Relaxed structures: ScNi4Al

In ScNi4Al, a fraction x of the Al atoms was replaced by In. Every composition used one cell of 12 atoms with 2 of these sites, and the atoms and the lattice relaxed.

ScNi4Al (Cmmm), relaxed in vdW-DF3-opt1 (Quantum ESPRESSO):
{"group": "Cmmm", "cell": {"a": 4.789, "b": 8.125, "c": 3.975}, "sites": [["Al", "2c", 0, 0.5, 0.5], ["Ni", "4f", 0.25, 0.25, 0.5], ["Ni", "4i", 0, 0.3295, 0], ["Sc", "2a", 0, 0, 0]]}

ScNi4Al (Cmmm), relaxed in HSE12s (our DFT code):
{"group": "Cmmm", "cell": {"a": 4.844, "b": 8.04, "c": 3.983}, "sites": [["Al", "2c", 0, 0.5, 0.5], ["Ni", "4f", 0.25, 0.25, 0.5], ["Ni", "4i", 0, 0.3341, 0], ["Sc", "2a", 0, 0, 0]]}

Sc2Ni8AlIn (Immm), relaxed in PBEsol (our DFT code):
{"group": "Immm", "cell": {"a": 4.777, "b": 8.052, "c": 8.429}, "sites": [["Al", "2b", 0, 0.5, 0.5], ["In", "2c", 0, 0, 0.5], ["Ni", "8l", 0, 0.2523, 0.3184], ["Ni", "8m", 0.2472, 0, 0.2359], ["Sc", "4g", 0, 0.231, 0]]}

Sc2Ni8AlIn (Immm), relaxed in vdW-DF3-opt1 (Quantum ESPRESSO):
{"group": "Immm", "cell": {"a": 4.783, "b": 8.067, "c": 8.417}, "sites": [["Al", "2b", 0, 0.5, 0.5], ["In", "2c", 0, 0, 0.5], ["Ni", "8l", 0, 0.2524, 0.3187], ["Ni", "8m", 0.247, 0, 0.2355], ["Sc", "4g", 0, 0.2305, 0]]}

Sc2Ni8AlIn (Immm), relaxed in HSE12s (our DFT code):
{"group": "Immm", "cell": {"a": 4.841, "b": 8.132, "c": 8.312}, "sites": [["Al", "2b", 0, 0.5, 0.5], ["In", "2c", 0, 0, 0.5], ["Ni", "8l", 0, 0.2536, 0.3257], ["Ni", "8m", 0.2464, 0, 0.234], ["Sc", "4g", 0, 0.2267, 0]]}

Sc2Ni8AlIn (Immm), relaxed in HSE06 (our DFT code):
{"group": "Immm", "cell": {"a": 4.838, "b": 8.14, "c": 8.362}, "sites": [["Al", "2b", 0, 0.5, 0.5], ["In", "2c", 0, 0, 0.5], ["Ni", "8l", 0, 0.2532, 0.3239], ["Ni", "8m", 0.2467, 0, 0.2343], ["Sc", "4g", 0, 0.2271, 0]]}

ScNi4In (Cmmm), relaxed in vdW-DF3-opt1 (Quantum ESPRESSO):
{"group": "Cmmm", "cell": {"a": 4.797, "b": 8.703, "c": 4.055}, "sites": [["In", "2c", 0, 0.5, 0.5], ["Ni", "4f", 0.25, 0.25, 0.5], ["Ni", "4i", 0, 0.3089, 0], ["Sc", "2a", 0, 0, 0]]}

ScNi4In (Cmmm), relaxed in HSE12s (our DFT code):
{"group": "Cmmm", "cell": {"a": 4.852, "b": 8.627, "c": 4.084}, "sites": [["In", "2c", 0, 0.5, 0.5], ["Ni", "4f", 0.25, 0.25, 0.5], ["Ni", "4i", 0, 0.3158, 0], ["Sc", "2a", 0, 0, 0]]}
